Relaxed structures from a DFT study of these cases:
- HfI4 adsorbed on amorphous Ta2O5 with 4.7 OH per nm²
- the reaction O-H* + HfI4 → O-HfI3* + HI on amorphous Ta2O5 with 4.7 OH per nm²
- the reaction HfI4 → HfI3* + I* on amorphous Ta2O5 with 4.7 OH per nm²

They can include metastable forms and reference structures, such as a clean host or a free molecule. Learned potentials proposed many of the starting structures, and made any amorphous part.

A slab (H12HfI4O66Ta24), relaxed in r2SCAN+rVV10 with the first 49 atoms held:
107
Lattice="11.1278 0 0 -0.443 11.4116 0 0 0 32.5" pbc="T T F"
H 3.724 9.519 6
H 2.882 7.387 6.176
O 2.842 9.295 6.318
O 2.924 6.495 6.567
H 0.595 9.244 6.573
H 1.854 0.684 7.546
O 0.745 9.534 7.479
H 6.773 5.905 7.679
O 9.882 7.999 7.74
O 7.698 6.181 7.752
O 4.599 10.292 7.785
O 2.536 0.328 8.125
O 4.84 5.154 8.054
Ta 2.679 9.712 8.248
Ta 3.183 6.081 8.387
O 7.596 0.341 8.471
O 9.711 10.951 8.577
H 5.228 4.592 8.747
O 1.61 5.16 8.701
O 10.525 2.332 8.774
O 10.202 5.142 8.752
Ta 9.133 6.652 8.841
O 3.209 7.957 8.753
Ta 5.841 0.005 9.033
O 1.934 2.64 8.963
Ta 10.502 9.309 9.037
O 4.866 1.625 9.154
Ta 9.224 1.087 9.33
Ta 0.372 3.85 9.551
O 7.918 2.576 9.663
O 1.227 9.526 9.707
Ta 3.028 1.444 9.814
O 8.508 8.423 9.819
O 3.427 10.754 9.916
O -0.254 7.551 10.128
O 3.652 5.792 10.381
O 8.093 5.994 10.474
O 5.946 4.169 10.618
O 5.814 10.594 10.649
Ta 7.89 4.029 10.814
O 9.86 3.814 10.904
O 9.649 0.663 11.041
O 5.704 8.032 10.97
O 10.435 9.963 11.014
O 1.763 1.004 11.234
O 3.557 2.826 11.165
O 1.224 3.877 11.188
Ta 7.494 7.897 11.373
O 2.809 8.551 11.393
Ta 0.797 8.45 11.543
Ta 4.335 4.617 11.557
Ta 4.372 9.521 11.583
Ta 0.213 0.002 12.236
O 1.264 6.746 12.389
O 7.708 9.408 12.457
O 3.775 11.159 12.536
O -0.041 2.03 12.554
O 8.008 3.495 12.58
Ta 1.962 2.692 12.71
O 10.24 8.073 12.728
O 0.993 9.989 12.715
O 5.378 5.541 12.867
Ta 10.031 3.591 12.981
O 2.943 4.567 12.989
O 9.958 5.425 12.974
O 7.703 6.818 12.987
O 4.849 8.965 13.333
O 3.576 2.241 13.666
O 9.67 11.115 13.687
O 1.612 0.86 13.771
O 0.801 3.912 13.831
Ta 1.682 5.813 13.957
Ta 3.459 0.339 14.104
Ta 9.62 7.008 14.095
Ta 8.159 10.159 14.177
Ta 6.498 5.927 14.335
O 3.048 7.095 14.292
O 6.623 11.226 14.271
O 9.409 3.169 14.752
O 0.151 6.603 14.852
O 8.596 8.47 14.924
O 2.897 9.985 14.948
Ta 4.045 8.491 15.039
O 8.337 5.671 15.128
O 6.302 4.261 15.207
O 5.638 7.199 15.296
O 4.772 0.729 15.494
Ta 8.03 3.738 15.89
O 2.125 5.326 15.971
Ta 6.49 0.306 16.121
H 2.801 4.629 16.085
O 7.337 1.989 16.16
O 5.363 9.629 16.175
O 7.962 10.72 16.187
H 5.991 9.055 16.631
O 3.291 7.838 16.844
H 8.435 10.321 16.926
O 8.538 4.202 17.592
H 3.455 8.459 17.576
I -0.045 8.071 17.695
Hf 2.167 6.291 17.899
O 6.306 0.167 17.982
H 9.368 4.375 18.092
I 4.433 4.562 18.091
H 5.646 11.029 18.736
I 0.506 4.362 19.082
I 3.107 7.646 20.155

A slab (H12HfI4O66Ta24), relaxed in r2SCAN+rVV10 with the first 49 atoms held:
107
Lattice="11.1278 0 0 -0.443 11.4116 0 0 0 32.5" pbc="T T F"
H 3.724 9.519 6
H 2.882 7.387 6.176
O 2.842 9.295 6.318
O 2.924 6.495 6.567
H 0.595 9.244 6.573
H 1.854 0.684 7.546
O 0.745 9.534 7.479
H 6.773 5.905 7.679
O 9.882 7.999 7.74
O 7.698 6.181 7.752
O 4.599 10.292 7.785
O 2.536 0.328 8.125
O 4.84 5.154 8.054
Ta 2.679 9.712 8.248
Ta 3.183 6.081 8.387
O 7.596 0.341 8.471
O 9.711 10.951 8.577
H 5.228 4.592 8.747
O 1.61 5.16 8.701
O 10.525 2.332 8.774
O 10.202 5.142 8.752
Ta 9.133 6.652 8.841
O 3.209 7.957 8.753
Ta 5.841 0.005 9.033
O 1.934 2.64 8.963
Ta 10.502 9.309 9.037
O 4.866 1.625 9.154
Ta 9.224 1.087 9.33
Ta 0.372 3.85 9.551
O 7.918 2.576 9.663
O 1.227 9.526 9.707
Ta 3.028 1.444 9.814
O 8.508 8.423 9.819
O 3.427 10.754 9.916
O -0.254 7.551 10.128
O 3.652 5.792 10.381
O 8.093 5.994 10.474
O 5.946 4.169 10.618
O 5.814 10.594 10.649
Ta 7.89 4.029 10.814
O 9.86 3.814 10.904
O 9.649 0.663 11.041
O 5.704 8.032 10.97
O 10.435 9.963 11.014
O 1.763 1.004 11.234
O 3.557 2.826 11.165
O 1.224 3.877 11.188
Ta 7.494 7.897 11.373
O 2.809 8.551 11.393
Ta 0.789 8.45 11.534
Ta 4.331 4.62 11.559
Ta 4.375 9.503 11.58
Ta -0.259 11.398 12.257
O 1.253 6.773 12.37
O -0.062 2.01 12.547
O 7.644 9.417 12.461
O 8.045 3.717 12.614
O 10.081 7.96 12.608
O 3.801 11.088 12.586
Ta 2.004 2.615 12.702
O 0.915 9.927 12.772
O 5.378 5.52 12.856
Ta 10.073 3.553 13.041
O 2.89 4.586 12.98
O 7.727 6.769 12.972
O 4.834 8.783 13.295
O 10.486 5.395 13.411
O 3.591 2.151 13.634
O 1.593 0.793 13.747
O 9.6 11.134 13.666
O 0.905 3.691 13.944
Ta 1.488 5.674 13.864
Ta 3.413 0.23 14.149
Ta 9.588 7.093 14.152
Ta 8.074 10.206 14.167
Ta 6.561 5.794 14.315
O 6.514 11.231 14.28
O 2.904 6.894 14.404
O 9.313 3.02 14.627
O 2.972 9.83 14.799
O 8.504 8.507 14.89
O 0.148 7.3 14.982
Ta 4.052 8.281 14.967
O 6.395 4.091 15.065
O 8.405 5.613 15.09
O 5.611 7.003 15.316
O 4.664 0.644 15.578
O 1.391 5.45 15.938
Ta 8.039 3.621 16.024
O 5.331 9.489 16.12
Ta 6.407 0.226 16.159
O 7.246 1.916 16.245
O 7.894 10.713 16.177
H 1.085 4.611 16.34
H 6.011 8.937 16.53
O 2.996 7.922 16.751
Hf 0.956 7.325 16.931
H 8.451 10.359 16.884
I 0.574 10.171 17.05
I 10.432 3.095 17.517
H 3.248 8.479 17.499
O 7.513 4.47 17.606
O 6.239 0.013 18.011
I 9.443 7.264 17.981
H 8.041 4.956 18.253
H 5.787 10.862 18.784
I 1.807 6.254 19.335

A slab (H12HfI4O66Ta24), relaxed in r2SCAN+rVV10 with the first 49 atoms held:
107
Lattice="11.1278 0 0 -0.443 11.4116 0 0 0 32.5" pbc="T T F"
H 3.724 9.519 6
H 2.882 7.387 6.176
O 2.842 9.295 6.318
O 2.924 6.495 6.567
H 0.595 9.244 6.573
H 1.854 0.684 7.546
O 0.745 9.534 7.479
H 6.773 5.905 7.679
O 9.882 7.999 7.74
O 7.698 6.181 7.752
O 4.599 10.292 7.785
O 2.536 0.328 8.125
O 4.84 5.154 8.054
Ta 2.679 9.712 8.248
Ta 3.183 6.081 8.387
O 7.596 0.341 8.471
O 9.711 10.951 8.577
H 5.228 4.592 8.747
O 1.61 5.16 8.701
O 10.525 2.332 8.774
O 10.202 5.142 8.752
Ta 9.133 6.652 8.841
O 3.209 7.957 8.753
Ta 5.841 0.005 9.033
O 1.934 2.64 8.963
Ta 10.502 9.309 9.037
O 4.866 1.625 9.154
Ta 9.224 1.087 9.33
Ta 0.372 3.85 9.551
O 7.918 2.576 9.663
O 1.227 9.526 9.707
Ta 3.028 1.444 9.814
O 8.508 8.423 9.819
O 3.427 10.754 9.916
O -0.254 7.551 10.128
O 3.652 5.792 10.381
O 8.093 5.994 10.474
O 5.946 4.169 10.618
O 5.814 10.594 10.649
Ta 7.89 4.029 10.814
O 9.86 3.814 10.904
O 9.649 0.663 11.041
O 5.704 8.032 10.97
O 10.435 9.963 11.014
O 1.763 1.004 11.234
O 3.557 2.826 11.165
O 1.224 3.877 11.188
Ta 7.494 7.897 11.373
O 2.809 8.551 11.393
Ta 4.338 4.601 11.537
Ta 0.807 8.484 11.545
Ta 4.38 9.519 11.571
Ta 0.208 0.012 12.244
O 1.281 6.82 12.55
O 7.678 9.383 12.49
O 3.832 11.198 12.501
O -0.061 2.028 12.607
O 7.968 3.569 12.59
Ta 1.934 2.706 12.727
O 1.013 10.002 12.701
O 5.409 5.5 12.828
O 10.271 8.063 12.762
O 2.945 4.656 13.015
O 7.739 6.796 13.002
Ta 9.971 3.568 13.071
O 10.024 5.413 13.058
O 4.861 8.916 13.269
O 3.569 2.315 13.658
O 9.701 11.007 13.666
O 1.662 0.861 13.754
O 0.816 3.917 13.87
Ta 1.732 5.803 14.008
Ta 3.541 0.388 14.07
Ta 9.558 7.026 14.091
O 7.328 0.201 14.178
Ta 8.119 10.19 14.203
Ta 6.551 5.785 14.301
O 3.017 7.139 14.562
O 9.282 3.144 14.746
O 3.101 10.049 14.892
O 8.649 8.482 14.967
O 6.373 4.08 15.12
O 0.046 6.557 15.107
Ta 4.205 8.513 15.075
O 8.344 5.66 15.198
O 5.621 6.993 15.249
O 4.938 0.829 15.363
O 6.084 9.585 15.432
Ta 6.637 0.373 16.023
Ta 7.988 3.768 16.112
O 1.921 5.381 16.067
H 6.435 9.081 16.182
O 8.182 10.909 16.154
O 7.398 2.014 16.547
H 2.749 5.153 16.506
I 0.74 9.252 16.906
H 8.551 10.399 16.885
O 4.24 8.601 17.008
Hf 0.462 6.505 17.176
I 10.621 3.74 17.562
H 3.732 8.059 17.633
O 7.458 4.584 17.698
O 5.669 11.016 17.657
H 5.161 10.196 17.785
H 7.882 5.239 18.286
I 9.247 7.207 18.613
I 2.369 6.318 19.185

A slab (H12HfI4O66Ta24), relaxed in r2SCAN+rVV10 with the first 49 atoms held:
107
Lattice="11.1278 0 0 -0.443 11.4116 0 0 0 32.5" pbc="T T F"
H 3.724 9.519 6
H 2.882 7.387 6.176
O 2.842 9.295 6.318
O 2.924 6.495 6.567
H 0.595 9.244 6.573
H 1.854 0.684 7.546
O 0.745 9.534 7.479
H 6.773 5.905 7.679
O 9.882 7.999 7.74
O 7.698 6.181 7.752
O 4.599 10.292 7.785
O 2.536 0.328 8.125
O 4.84 5.154 8.054
Ta 2.679 9.712 8.248
Ta 3.183 6.081 8.387
O 7.596 0.341 8.471
O 9.711 10.951 8.577
H 5.228 4.592 8.747
O 1.61 5.16 8.701
O 10.525 2.332 8.774
O 10.202 5.142 8.752
Ta 9.133 6.652 8.841
O 3.209 7.957 8.753
Ta 5.841 0.005 9.033
O 1.934 2.64 8.963
Ta 10.502 9.309 9.037
O 4.866 1.625 9.154
Ta 9.224 1.087 9.33
Ta 0.372 3.85 9.551
O 7.918 2.576 9.663
O 1.227 9.526 9.707
Ta 3.028 1.444 9.814
O 8.508 8.423 9.819
O 3.427 10.754 9.916
O -0.254 7.551 10.128
O 3.652 5.792 10.381
O 8.093 5.994 10.474
O 5.946 4.169 10.618
O 5.814 10.594 10.649
Ta 7.89 4.029 10.814
O 9.86 3.814 10.904
O 9.649 0.663 11.041
O 5.704 8.032 10.97
O 10.435 9.963 11.014
O 1.763 1.004 11.234
O 3.557 2.826 11.165
O 1.224 3.877 11.188
Ta 7.494 7.897 11.373
O 2.809 8.551 11.393
Ta 0.794 8.442 11.542
Ta 4.338 4.623 11.557
Ta 4.369 9.52 11.582
Ta -0.227 11.409 12.238
O 1.268 6.742 12.372
O 7.69 9.404 12.476
O 3.778 11.155 12.543
O -0.032 2.029 12.562
O 8.012 3.491 12.575
Ta 1.97 2.694 12.71
O 10.215 8.056 12.704
O 0.979 9.976 12.726
O 5.374 5.574 12.848
Ta 10.026 3.578 12.983
O 2.94 4.564 12.967
O 9.979 5.41 13.012
O 7.708 6.815 12.988
O 4.822 8.953 13.338
O 3.584 2.239 13.662
O 9.658 11.12 13.686
O 1.62 0.851 13.775
O 0.815 3.903 13.859
Ta 1.691 5.815 13.95
Ta 3.467 0.341 14.11
Ta 9.629 7.013 14.104
Ta 8.152 10.163 14.186
Ta 6.497 5.927 14.325
O 3.061 7.053 14.308
O 6.616 11.233 14.3
O 9.384 3.144 14.741
O 0.183 6.682 14.834
O 8.634 8.488 14.944
Ta 4.042 8.48 15.048
O 2.9 9.983 14.954
O 6.318 4.22 15.106
O 8.328 5.678 15.141
O 5.635 7.206 15.285
O 4.771 0.732 15.513
Ta 8.021 3.732 15.888
O 2.195 5.237 15.933
H 1.884 4.338 16.133
Ta 6.484 0.309 16.153
O 7.326 1.999 16.245
O 5.33 9.617 16.201
O 7.944 10.715 16.207
H 5.944 9.045 16.678
O 3.174 7.79 16.808
H 8.399 10.307 16.951
O 8.73 4.218 17.518
H 3.209 8.434 17.537
H 9.285 4.957 17.847
Hf 2.477 6.035 17.918
O 6.285 0.134 18.009
I -0.273 7.02 17.998
I 5.125 5.117 18.147
H 5.575 10.972 18.729
I 1.519 3.574 18.801
I 2.918 7.698 20.135

A slab (H12HfI4O66Ta24), relaxed in r2SCAN+rVV10 with the first 49 atoms held:
107
Lattice="11.1278 0 0 -0.443 11.4116 0 0 0 32.5" pbc="T T F"
H 3.724 9.519 6
H 2.882 7.387 6.176
O 2.842 9.295 6.318
O 2.924 6.495 6.567
H 0.595 9.244 6.573
H 1.854 0.684 7.546
O 0.745 9.534 7.479
H 6.773 5.905 7.679
O 9.882 7.999 7.74
O 7.698 6.181 7.752
O 4.599 10.292 7.785
O 2.536 0.328 8.125
O 4.84 5.154 8.054
Ta 2.679 9.712 8.248
Ta 3.183 6.081 8.387
O 7.596 0.341 8.471
O 9.711 10.951 8.577
H 5.228 4.592 8.747
O 1.61 5.16 8.701
O 10.525 2.332 8.774
O 10.202 5.142 8.752
Ta 9.133 6.652 8.841
O 3.209 7.957 8.753
Ta 5.841 0.005 9.033
O 1.934 2.64 8.963
Ta 10.502 9.309 9.037
O 4.866 1.625 9.154
Ta 9.224 1.087 9.33
Ta 0.372 3.85 9.551
O 7.918 2.576 9.663
O 1.227 9.526 9.707
Ta 3.028 1.444 9.814
O 8.508 8.423 9.819
O 3.427 10.754 9.916
O -0.254 7.551 10.128
O 3.652 5.792 10.381
O 8.093 5.994 10.474
O 5.946 4.169 10.618
O 5.814 10.594 10.649
Ta 7.89 4.029 10.814
O 9.86 3.814 10.904
O 9.649 0.663 11.041
O 5.704 8.032 10.97
O 10.435 9.963 11.014
O 1.763 1.004 11.234
O 3.557 2.826 11.165
O 1.224 3.877 11.188
Ta 7.494 7.897 11.373
O 2.809 8.551 11.393
Ta 4.327 4.604 11.547
Ta 0.813 8.468 11.547
Ta 4.351 9.554 11.599
Ta 0.223 0.005 12.232
O 1.382 6.804 12.527
O 7.694 9.387 12.497
O -0.068 2.035 12.564
O 8 3.55 12.6
O 3.762 11.174 12.587
Ta 1.933 2.699 12.709
O 1.025 9.992 12.687
O 10.326 8.053 12.765
O 5.415 5.45 12.88
Ta 10.022 3.602 12.995
O 2.935 4.634 12.963
O 9.992 5.434 12.969
O 7.746 6.823 13.013
O 4.799 8.9 13.302
O 1.639 0.863 13.675
O 9.753 10.987 13.681
O 3.505 2.356 13.782
O 0.793 3.934 13.817
Ta 1.752 5.841 14.041
Ta 9.665 7.005 14.125
O 7.46 0.232 14.17
Ta 3.491 0.405 14.19
Ta 8.175 10.162 14.199
Ta 6.557 5.844 14.314
O 9.415 3.154 14.785
O 2.973 7.125 14.78
O 0.17 6.494 14.969
O 8.757 8.478 15.004
O 3.025 10.041 14.98
Ta 4.187 8.541 15.117
H 3.056 3.811 15.227
O 8.395 5.666 15.154
O 5.067 0.823 15.255
O 6.386 4.222 15.312
O 5.65 7.072 15.253
O 6.108 9.627 15.405
O 2.597 4.527 15.716
Ta 6.725 0.406 15.996
Ta 8.129 3.778 15.991
H 6.436 9.124 16.164
O 8.232 10.904 16.166
O 7.462 2.067 16.503
I 2.158 1.292 16.894
H 8.545 10.388 16.915
O 4.325 8.699 17.052
O 8.707 4.375 17.649
H 3.749 8.138 17.6
O 5.719 11.081 17.636
Hf 2.366 4.058 17.675
H 5.186 10.274 17.761
I 1.67 6.692 18.174
H 9.445 4.176 18.255
I 4.823 3.958 18.724
I 0.357 3.323 19.488

A slab (H12HfI4O66Ta24), relaxed in r2SCAN+rVV10 with the first 49 atoms held:
107
Lattice="11.1278 0 0 -0.443 11.4116 0 0 0 32.5" pbc="T T F"
H 3.724 9.519 6
H 2.882 7.387 6.176
O 2.842 9.295 6.318
O 2.924 6.495 6.567
H 0.595 9.244 6.573
H 1.854 0.684 7.546
O 0.745 9.534 7.479
H 6.773 5.905 7.679
O 9.882 7.999 7.74
O 7.698 6.181 7.752
O 4.599 10.292 7.785
O 2.536 0.328 8.125
O 4.84 5.154 8.054
Ta 2.679 9.712 8.248
Ta 3.183 6.081 8.387
O 7.596 0.341 8.471
O 9.711 10.951 8.577
H 5.228 4.592 8.747
O 1.61 5.16 8.701
O 10.525 2.332 8.774
O 10.202 5.142 8.752
Ta 9.133 6.652 8.841
O 3.209 7.957 8.753
Ta 5.841 0.005 9.033
O 1.934 2.64 8.963
Ta 10.502 9.309 9.037
O 4.866 1.625 9.154
Ta 9.224 1.087 9.33
Ta 0.372 3.85 9.551
O 7.918 2.576 9.663
O 1.227 9.526 9.707
Ta 3.028 1.444 9.814
O 8.508 8.423 9.819
O 3.427 10.754 9.916
O -0.254 7.551 10.128
O 3.652 5.792 10.381
O 8.093 5.994 10.474
O 5.946 4.169 10.618
O 5.814 10.594 10.649
Ta 7.89 4.029 10.814
O 9.86 3.814 10.904
O 9.649 0.663 11.041
O 5.704 8.032 10.97
O 10.435 9.963 11.014
O 1.763 1.004 11.234
O 3.557 2.826 11.165
O 1.224 3.877 11.188
Ta 7.494 7.897 11.373
O 2.809 8.551 11.393
Ta 0.81 8.461 11.534
Ta 4.324 4.623 11.558
Ta 4.38 9.508 11.592
O 1.243 6.756 12.318
Ta -0.262 11.401 12.254
O -0.05 2.023 12.521
O 7.703 9.387 12.468
O 8.059 3.64 12.623
O 3.771 11.11 12.564
Ta 2.012 2.625 12.7
O 0.968 9.975 12.737
O 5.383 5.565 12.832
O 10.211 8.029 12.771
Ta 10.091 3.559 12.997
O 2.915 4.568 12.967
O 7.768 6.756 12.954
O 10.417 5.403 13.255
O 4.852 8.853 13.304
O 3.588 2.155 13.642
O 9.596 11.142 13.651
O 1.568 0.831 13.754
Ta 1.502 5.697 13.845
O 0.891 3.736 13.922
Ta 3.378 0.227 14.126
O 2.936 6.99 14.18
Ta 9.617 7.045 14.19
Ta 8.124 10.146 14.212
Ta 6.52 5.886 14.294
O 6.538 11.121 14.264
O 9.439 3.025 14.696
O 2.931 9.855 14.816
O 8.441 8.397 14.89
O 8.361 5.534 15.029
Ta 3.989 8.3 14.96
O 6.244 4.208 15.121
O 0.185 6.899 15.074
O 5.6 7.086 15.306
O 4.65 0.626 15.547
Ta 7.943 3.566 15.753
O 1.969 5.412 15.833
O 7.233 1.854 16.017
Ta 6.368 0.148 16.124
H 1.844 4.534 16.237
O 5.252 9.513 16.182
O 7.874 10.639 16.201
I 0.212 9.857 16.594
O 2.947 7.788 16.67
H 5.881 8.955 16.659
H 8.47 10.294 16.885
Hf 0.998 6.925 17.119
H 3.098 8.361 17.445
O 8.31 4.026 17.486
H 8.671 4.892 17.832
O 6.27 0.135 17.984
I 9.277 7.134 17.956
I 0.672 4.364 18.393
H 6.104 11.336 18.875
I 1.819 7.881 19.647

A slab (H12O66Ta24), relaxed in r2SCAN+rVV10 with the first 49 atoms held:
102
Lattice="11.1278 0 0 -0.443 11.4116 0 0 0 32.5" pbc="T T F"
H 3.724 9.519 6
H 2.882 7.387 6.176
O 2.842 9.295 6.318
O 2.924 6.495 6.567
H 0.595 9.244 6.573
H 1.854 0.684 7.546
O 0.745 9.534 7.479
H 6.773 5.905 7.679
O 9.882 7.999 7.74
O 7.698 6.181 7.752
O 4.599 10.291 7.785
O 2.536 0.328 8.125
O 4.84 5.154 8.054
Ta 2.679 9.712 8.248
Ta 3.183 6.081 8.387
O 7.596 0.341 8.471
O 9.711 10.951 8.577
H 5.228 4.593 8.747
O 1.61 5.16 8.701
O 10.525 2.332 8.774
O 10.202 5.142 8.752
Ta 9.133 6.652 8.841
O 3.209 7.957 8.753
Ta 5.841 0.005 9.033
O 1.934 2.64 8.963
Ta 10.502 9.309 9.037
O 4.866 1.625 9.154
Ta 9.224 1.087 9.33
Ta 0.371 3.85 9.551
O 7.918 2.576 9.663
O 1.227 9.525 9.707
Ta 3.028 1.444 9.814
O 8.508 8.423 9.819
O 3.427 10.754 9.916
O -0.254 7.551 10.129
O 3.652 5.793 10.381
O 8.093 5.995 10.474
O 5.946 4.169 10.618
O 5.814 10.594 10.649
Ta 7.89 4.029 10.814
O 9.86 3.814 10.904
O 9.649 0.663 11.041
O 5.704 8.032 10.97
O 10.435 9.963 11.014
O 1.763 1.004 11.234
O 3.557 2.826 11.165
O 1.224 3.877 11.188
Ta 7.494 7.897 11.373
O 2.809 8.551 11.393
Ta 0.81 8.423 11.547
Ta 4.326 4.612 11.551
Ta 4.376 9.519 11.61
Ta -0.207 11.403 12.216
O 1.224 6.754 12.403
O 7.702 9.401 12.475
O 3.765 11.207 12.508
O -0.046 2.029 12.558
O 8.005 3.504 12.584
Ta 1.949 2.717 12.715
O 10.21 8.093 12.72
O 0.995 9.983 12.72
O 2.916 4.603 12.946
O 5.371 5.521 12.881
Ta 10.036 3.585 12.977
O 9.957 5.425 12.991
O 7.701 6.821 12.999
O 4.841 9.022 13.352
O 3.559 2.288 13.679
O 9.699 11.104 13.691
O 1.618 0.872 13.767
O 0.787 3.92 13.846
Ta 1.742 5.834 14.022
Ta 3.464 0.369 14.079
Ta 9.653 7.009 14.083
O 3.026 7.194 14.242
Ta 8.206 10.145 14.173
O 6.69 11.287 14.247
Ta 6.487 5.957 14.321
O 9.379 3.154 14.744
O 0.146 6.64 14.924
O 8.674 8.481 14.972
O 2.882 10.062 14.982
Ta 4.009 8.538 15.133
O 8.328 5.674 15.165
O 5.66 7.258 15.241
O 6.275 4.286 15.254
O 4.806 0.804 15.458
O 2.392 5.256 15.793
Ta 7.997 3.751 15.865
Ta 6.506 0.317 16.049
H 2.069 4.464 16.23
O 5.342 9.751 16.225
O 8.015 10.756 16.16
O 7.336 2.024 16.279
H 3.08 6.908 16.824
O 3.417 7.82 16.797
H 8.317 10.219 16.897
H 5.494 9.409 17.114
O 8.555 4.222 17.608
H 8.848 5.096 17.877
O 6.441 0.069 17.977
H 6.871 0.693 18.566

A slab (H11HfI3O66Ta24), relaxed in r2SCAN+rVV10 with the first 49 atoms held:
105
Lattice="11.1278 0 0 -0.443 11.4116 0 0 0 32.5" pbc="T T F"
H 3.724 9.519 6
H 2.882 7.387 6.176
O 2.842 9.295 6.318
O 2.924 6.495 6.567
H 0.595 9.244 6.573
H 1.854 0.684 7.546
O 0.745 9.534 7.479
H 6.773 5.905 7.679
O 9.882 7.999 7.74
O 7.698 6.181 7.752
O 4.599 10.291 7.785
O 2.536 0.328 8.125
O 4.84 5.154 8.054
Ta 2.679 9.712 8.248
Ta 3.183 6.081 8.387
O 7.596 0.341 8.471
O 9.711 10.951 8.577
H 5.228 4.593 8.747
O 1.61 5.16 8.701
O 10.525 2.332 8.774
O 10.202 5.142 8.752
Ta 9.133 6.652 8.841
O 3.209 7.957 8.753
Ta 5.841 0.005 9.033
O 1.934 2.64 8.963
Ta 10.502 9.309 9.037
O 4.866 1.625 9.154
Ta 9.224 1.087 9.33
Ta 0.371 3.85 9.551
O 7.918 2.576 9.663
O 1.227 9.525 9.707
Ta 3.028 1.444 9.814
O 8.508 8.423 9.819
O 3.427 10.754 9.916
O -0.254 7.551 10.129
O 3.652 5.793 10.381
O 8.093 5.995 10.474
O 5.946 4.169 10.618
O 5.814 10.594 10.649
Ta 7.89 4.029 10.814
O 9.86 3.814 10.904
O 9.649 0.663 11.041
O 5.704 8.032 10.97
O 10.435 9.963 11.014
O 1.763 1.004 11.234
O 3.557 2.826 11.165
O 1.224 3.877 11.188
Ta 7.494 7.897 11.373
O 2.809 8.551 11.393
Ta 4.314 4.607 11.556
Ta 0.796 8.401 11.572
Ta 4.357 9.533 11.562
Ta -0.201 11.397 12.219
O 1.275 6.79 12.492
O 7.704 9.398 12.478
O 3.788 11.168 12.54
O -0.046 2.025 12.563
O 8 3.5 12.586
Ta 1.952 2.711 12.712
O 10.206 8.071 12.718
O 0.995 9.972 12.717
O 2.899 4.614 12.946
O 5.37 5.484 12.897
Ta 10.011 3.571 12.992
O 9.967 5.41 13.007
O 7.685 6.807 12.996
O 4.849 8.941 13.311
O 3.588 2.295 13.657
O 9.728 11.106 13.701
O 1.652 0.876 13.763
O 0.775 3.892 13.846
Ta 3.507 0.397 14.112
Ta 1.675 5.755 14.109
Ta 9.625 7.009 14.1
Ta 8.212 10.174 14.172
O 6.765 11.358 14.235
Ta 6.493 5.91 14.329
O 2.937 7.139 14.537
O 9.392 3.186 14.782
O 2.95 10.021 14.911
O 0.106 6.613 14.964
Ta 4.066 8.52 15.001
O 8.641 8.479 14.951
O 8.33 5.691 15.156
O 6.324 4.259 15.293
O 5.623 7.188 15.252
O 4.919 0.808 15.398
O 2.3 5.029 15.789
Ta 8.054 3.807 15.949
O 5.484 9.664 16.045
Ta 6.606 0.391 16.097
H 2.075 4.182 16.18
O 8 10.727 16.197
O 7.422 2.06 16.377
H 6.202 9.06 16.358
H 8.22 10.124 16.928
O 3.689 8.291 17.076
H 3.03 7.658 17.384
O 8.648 4.356 17.63
I 2.24 11.33 17.932
O 5.701 11.369 17.88
H 8.473 5.155 18.141
Hf 4.577 9.804 18.267
I 7.044 8.119 18.459
I 4.144 9.343 20.897

A slab (H12O66Ta24), relaxed in r2SCAN+rVV10 with the first 49 atoms held:
102
Lattice="11.1278 0 0 -0.443 11.4116 0 0 0 32.5" pbc="T T F"
H 3.724 9.519 6
H 2.882 7.387 6.176
O 2.842 9.295 6.318
O 2.924 6.495 6.567
H 0.595 9.244 6.573
H 1.854 0.684 7.546
O 0.745 9.534 7.479
H 6.773 5.905 7.679
O 9.882 7.999 7.74
O 7.698 6.181 7.752
O 4.599 10.292 7.785
O 2.536 0.328 8.125
O 4.84 5.154 8.054
Ta 2.679 9.712 8.248
Ta 3.183 6.081 8.387
O 7.596 0.341 8.471
O 9.711 10.951 8.577
H 5.228 4.592 8.747
O 1.61 5.16 8.701
O 10.525 2.332 8.774
O 10.202 5.142 8.752
Ta 9.133 6.652 8.841
O 3.209 7.957 8.753
Ta 5.841 0.005 9.033
O 1.934 2.64 8.963
Ta 10.502 9.309 9.037
O 4.866 1.625 9.154
Ta 9.224 1.087 9.33
Ta 0.372 3.85 9.551
O 7.918 2.576 9.663
O 1.227 9.526 9.707
Ta 3.028 1.444 9.814
O 8.508 8.423 9.819
O 3.427 10.754 9.916
O -0.254 7.551 10.128
O 3.652 5.792 10.381
O 8.093 5.994 10.474
O 5.946 4.169 10.618
O 5.814 10.594 10.649
Ta 7.89 4.029 10.814
O 9.86 3.814 10.904
O 9.649 0.663 11.041
O 5.704 8.032 10.97
O 10.435 9.963 11.014
O 1.763 1.004 11.234
O 3.557 2.826 11.165
O 1.224 3.877 11.188
Ta 7.494 7.897 11.373
O 2.809 8.551 11.393
Ta 4.321 4.612 11.556
Ta 0.808 8.414 11.559
Ta 4.372 9.52 11.597
Ta -0.207 11.399 12.215
O 1.234 6.79 12.464
O 7.697 9.41 12.466
O 3.757 11.197 12.508
O -0.041 2.027 12.558
O 8.008 3.504 12.584
Ta 1.96 2.708 12.713
O 10.183 8.094 12.709
O 0.991 9.978 12.725
O 5.37 5.509 12.891
Ta 10.034 3.584 12.967
O 2.913 4.59 12.955
O 9.967 5.423 13
O 7.686 6.818 12.999
O 4.852 9.026 13.339
O 3.579 2.27 13.667
O 9.702 11.105 13.692
O 1.625 0.868 13.77
O 0.785 3.906 13.844
Ta 3.467 0.362 14.082
Ta 1.696 5.775 14.068
Ta 9.634 7.019 14.083
O 3.042 7.158 14.237
Ta 8.191 10.163 14.157
O 6.714 11.33 14.247
Ta 6.483 5.941 14.332
O 9.383 3.164 14.743
O 0.117 6.661 14.939
O 8.638 8.488 14.967
O 2.892 10.047 14.984
Ta 3.994 8.505 15.072
O 8.329 5.677 15.156
O 6.286 4.284 15.273
O 5.647 7.232 15.275
O 4.812 0.771 15.474
O 2.3 5.262 15.803
Ta 8.023 3.755 15.88
Ta 6.518 0.334 16.071
O 5.437 9.687 16.099
O 8.002 10.756 16.17
O 7.351 2.033 16.275
H 2.706 5.877 16.43
H 6.123 9.08 16.4
O 3.362 7.861 16.803
H 8.404 10.306 16.917
O 8.584 4.246 17.611
H 3.366 8.339 17.633
H 9.167 4.975 17.835
O 6.357 0.13 17.973
H 5.584 10.78 18.448
